Relaxed structures: Fm-3m TiN(100) on Fm-3m TaC(100)

9 cells of TiN(100) on 8 of TaC(100), with [01-1] along [001]; the film is strained by −0.8% and −0.8% in the plane and +0.5% along its normal. The learned potential PET-MAD placed the film on the substrate, for up to three pairs of terminations. DFT then relaxed up to 6 Å on each side of the interface, with the rest of the substrate held and the rest of the film rigid, and the same atoms of each slab alone.

The interface (48 C, 54 N, 48 Ta and 54 Ti atoms), relaxed in r2SCAN+rVV10:
204
Lattice="6.3008 6.3008 0 -6.3008 6.3008 0 0 0 38.4" pbc="T T F"
C 0.004 0.003 6.907
C -3.147 3.153 6.907
C 0.004 3.153 6.907
C 3.154 3.153 6.907
C -3.147 6.303 6.907
C 0.004 6.303 6.907
C 3.154 6.303 6.907
C 0.004 9.454 6.907
Ta -1.571 1.579 7.129
Ta 1.579 1.579 7.129
Ta -4.721 4.73 7.129
Ta -1.571 4.73 7.129
Ta 1.579 4.73 7.129
Ta 4.73 4.73 7.129
Ta -1.571 7.88 7.129
Ta 1.579 7.88 7.129
C -1.575 1.576 9.187
C 1.576 1.576 9.187
C -4.725 4.726 9.187
C -1.575 4.726 9.187
C 1.576 4.726 9.187
C 4.726 4.726 9.187
C -1.575 7.876 9.187
C 1.576 7.876 9.187
Ta 0 0 9.266
Ta -3.15 3.15 9.266
Ta 0 3.15 9.266
Ta 3.151 3.15 9.266
Ta -3.15 6.301 9.266
Ta 0 6.301 9.266
Ta 3.151 6.301 9.266
Ta 0 9.451 9.266
C 0 0 11.438
Ta -1.575 1.575 11.438
Ta 1.575 1.575 11.438
C -3.15 3.15 11.438
C 0 3.15 11.438
C 3.15 3.15 11.438
Ta -4.726 4.726 11.438
Ta -1.575 4.726 11.438
Ta 1.575 4.726 11.438
Ta 4.726 4.726 11.438
C -3.15 6.301 11.438
C 0 6.301 11.438
C 3.15 6.301 11.438
Ta -1.575 7.876 11.438
Ta 1.575 7.876 11.438
C 0 9.451 11.438
C -1.567 1.584 13.662
C 1.567 1.584 13.664
Ta -0.002 3.154 13.731
Ta 3.154 3.155 13.72
C -1.565 4.717 13.664
C 1.566 4.718 13.662
Ta -3.149 6.301 13.675
Ta 0.006 6.298 13.719
Ta 3.151 6.303 13.721
Ta 6.295 6.298 13.721
C -1.567 7.886 13.664
C 1.568 7.884 13.662
Ta 3.153 9.444 13.721
Ta -0.003 9.454 13.732
C -1.566 11.017 13.662
C 1.566 11.018 13.664
C -3.15 3.161 15.921
C 0.001 3.151 15.9
Ta -4.655 4.798 15.9
Ta -1.645 4.798 15.901
Ta 1.622 4.775 15.862
Ta 4.68 4.774 15.863
C -6.289 6.301 15.922
C -0.01 6.301 15.921
C 3.151 6.301 15.924
Ta -4.654 7.804 15.901
Ta -1.646 7.805 15.902
Ta 1.623 7.828 15.862
Ta 4.679 7.828 15.863
C -3.15 9.441 15.921
C 0 9.451 15.901
C -3.15 6.301 15.951
Ta 0.002 3.152 17.963
Ta 3.151 3.165 18.016
Ta 0.014 6.301 18.015
Ta 3.151 6.301 17.994
Ta 6.288 6.301 18.014
Ta 3.151 9.439 18.011
Ta 0 9.452 17.964
C 1.575 1.579 18.129
C -1.571 4.724 18.13
C -1.574 7.878 18.129
C 1.573 11.024 18.13
C -1.554 1.596 18.24
C 1.557 4.707 18.229
C 1.555 7.896 18.237
C -1.556 11.007 18.232
Ta -3.151 6.298 18.296
N -3.156 6.279 20.542
Ti -1.077 2.055 20.733
Ti 1.064 8.357 20.742
Ti 1.062 4.194 20.759
N 3.144 4.158 20.821
N 1.027 6.276 20.825
N 5.261 6.276 20.828
N 3.144 8.392 20.832
Ti -1.074 10.496 20.755
N 1.045 2.074 20.88
Ti -3.156 4.174 20.897
N -1.058 4.177 20.878
Ti -5.26 6.277 20.897
Ti -1.053 6.277 20.897
Ti 3.144 6.275 20.947
Ti -3.156 8.38 20.897
N -1.057 8.375 20.881
N 1.046 10.478 20.877
N -1.068 2.064 22.887
Ti 1.008 2.109 22.942
Ti -1.022 4.139 22.942
N -3.156 4.188 22.907
N 1.056 4.188 22.889
N -5.245 6.276 22.907
N -1.068 6.276 22.906
N 3.144 6.276 22.935
N -3.156 8.365 22.906
Ti -1.021 8.411 22.943
N 1.056 8.365 22.887
Ti 3.146 8.406 22.95
Ti 1.01 10.441 22.942
N -1.068 10.489 22.889
Ti 3.145 4.146 22.952
Ti -3.156 6.277 22.993
Ti 1.015 6.279 22.951
Ti 5.274 6.279 22.951
Ti -3.156 4.17 25.03
Ti -5.262 6.277 25.03
Ti -1.051 6.277 25.03
Ti 3.145 6.276 25.021
Ti -3.156 8.382 25.03
Ti -1.048 2.083 25.062
N 1.048 2.072 25.066
N -1.06 4.18 25.065
Ti 1.037 4.168 25.057
N 3.144 4.183 25.067
N -3.156 6.276 25.065
N 1.051 6.276 25.067
N 5.238 6.276 25.067
N -1.059 8.373 25.066
Ti 1.036 8.384 25.061
N 3.144 8.37 25.067
Ti -1.048 10.468 25.058
N 1.048 10.481 25.066
N -1.055 2.075 27.145
N -3.155 4.175 27.145
N 1.045 4.175 27.145
N -5.255 6.276 27.145
N -1.055 6.276 27.145
N 3.146 6.276 27.145
N -3.155 8.376 27.145
N 1.045 8.376 27.145
N -1.055 10.476 27.145
Ti 1.044 2.076 27.176
Ti -1.057 4.176 27.176
Ti 3.144 4.176 27.176
Ti -3.157 6.276 27.176
Ti 1.044 6.276 27.176
Ti 5.244 6.276 27.176
Ti -1.057 8.377 27.176
Ti 3.144 8.377 27.176
Ti 1.044 10.477 27.176
Ti -1.057 2.074 29.261
N 1.045 2.074 29.281
Ti -3.157 4.174 29.261
N -1.055 4.174 29.281
Ti 1.044 4.174 29.261
N 3.145 4.174 29.281
Ti -5.257 6.274 29.261
N -3.155 6.274 29.281
Ti -1.057 6.274 29.261
N 1.045 6.274 29.281
Ti 3.144 6.274 29.261
N 5.245 6.274 29.281
Ti -3.157 8.374 29.261
N -1.055 8.374 29.281
Ti 1.043 8.374 29.261
N 3.145 8.374 29.281
Ti -1.057 10.475 29.261
N 1.045 10.475 29.281
Ti 1.046 2.073 31.269
Ti -1.055 4.173 31.269
Ti 3.146 4.173 31.269
Ti -3.155 6.274 31.269
Ti 1.046 6.274 31.269
Ti 5.246 6.274 31.269
Ti -1.055 8.374 31.269
Ti 3.146 8.374 31.269
Ti 1.046 10.474 31.269
N -1.054 2.076 31.46
N -3.154 4.176 31.46
N 1.046 4.176 31.46
N -5.254 6.276 31.46
N -1.054 6.276 31.46
N 3.147 6.276 31.46
N -3.154 8.376 31.46
N 1.046 8.376 31.46
N -1.054 10.477 31.46

The strained slab of Fm-3m TiN(100) alone (54 N and 54 Ti atoms), relaxed in r2SCAN+rVV10:
108
Lattice="6.3008 6.3008 0 -6.3008 6.3008 0 0 0 24" pbc="T T F"
N 1.049 2.082 6.672
N -1.051 4.182 6.672
N 3.149 4.182 6.673
N -3.151 6.282 6.673
N 1.049 6.282 6.673
N 5.249 6.282 6.672
N -1.051 8.383 6.673
N 3.149 8.383 6.672
N 1.049 10.483 6.673
Ti -1.051 2.082 6.849
Ti -3.151 4.182 6.849
Ti 1.049 4.182 6.849
Ti -5.252 6.282 6.849
Ti -1.051 6.282 6.849
Ti 3.149 6.282 6.849
Ti -3.152 8.383 6.849
Ti 1.049 8.383 6.849
Ti -1.051 10.483 6.849
N -1.052 2.082 8.822
N -3.151 4.182 8.822
N 1.049 4.182 8.822
N -5.252 6.283 8.822
N -1.051 6.283 8.822
N 3.149 6.283 8.822
N -3.151 8.383 8.822
N 1.049 8.383 8.822
N -1.052 10.483 8.822
Ti 1.049 2.082 8.885
Ti -1.051 4.182 8.885
Ti 3.149 4.182 8.885
Ti -3.152 6.282 8.885
Ti 1.049 6.282 8.885
Ti 5.25 6.282 8.885
Ti -1.051 8.383 8.885
Ti 3.149 8.383 8.885
Ti 1.049 10.483 8.885
Ti -1.051 2.082 10.929
Ti -3.151 4.182 10.929
Ti 1.049 4.182 10.929
Ti -5.252 6.283 10.929
Ti -1.051 6.283 10.929
Ti 3.15 6.283 10.929
Ti -3.151 8.383 10.929
Ti 1.049 8.383 10.929
Ti -1.051 10.483 10.929
N 1.049 2.082 10.98
N -1.051 4.183 10.98
N 3.149 4.182 10.98
N -3.151 6.283 10.98
N 1.049 6.283 10.98
N 5.25 6.283 10.98
N -1.051 8.383 10.98
N 3.15 8.383 10.98
N 1.049 10.483 10.98
N -1.05 2.082 13.047
N -3.15 4.182 13.047
N 1.05 4.182 13.047
N -5.25 6.282 13.047
N -1.05 6.282 13.047
N 3.151 6.282 13.047
N -3.15 8.382 13.047
N 1.05 8.382 13.047
N -1.05 10.483 13.047
Ti 1.049 2.082 13.078
Ti -1.052 4.183 13.078
Ti 3.149 4.183 13.078
Ti -3.152 6.283 13.078
Ti 1.049 6.283 13.078
Ti 5.249 6.283 13.078
Ti -1.052 8.383 13.078
Ti 3.149 8.383 13.078
Ti 1.049 10.483 13.078
Ti -1.052 2.08 15.163
N 1.05 2.08 15.183
Ti -3.152 4.181 15.163
N -1.05 4.18 15.183
Ti 1.048 4.181 15.163
N 3.15 4.18 15.183
Ti -5.252 6.281 15.163
N -3.151 6.281 15.183
Ti -1.052 6.281 15.163
N 1.05 6.281 15.183
Ti 3.149 6.281 15.163
N 5.25 6.281 15.183
Ti -3.152 8.381 15.163
N -1.05 8.381 15.183
Ti 1.048 8.381 15.163
N 3.15 8.381 15.183
Ti -1.052 10.481 15.163
N 1.05 10.481 15.183
Ti 1.051 2.08 17.171
Ti -1.05 4.18 17.171
Ti 3.151 4.18 17.171
Ti -3.15 6.28 17.171
Ti 1.051 6.28 17.171
Ti 5.251 6.28 17.171
Ti -1.05 8.38 17.171
Ti 3.151 8.38 17.171
Ti 1.051 10.481 17.171
N -1.049 2.082 17.362
N -3.149 4.182 17.362
N 1.051 4.182 17.362
N -5.249 6.283 17.362
N -1.049 6.283 17.362
N 3.152 6.283 17.362
N -3.149 8.383 17.362
N 1.051 8.383 17.362
N -1.049 10.483 17.362
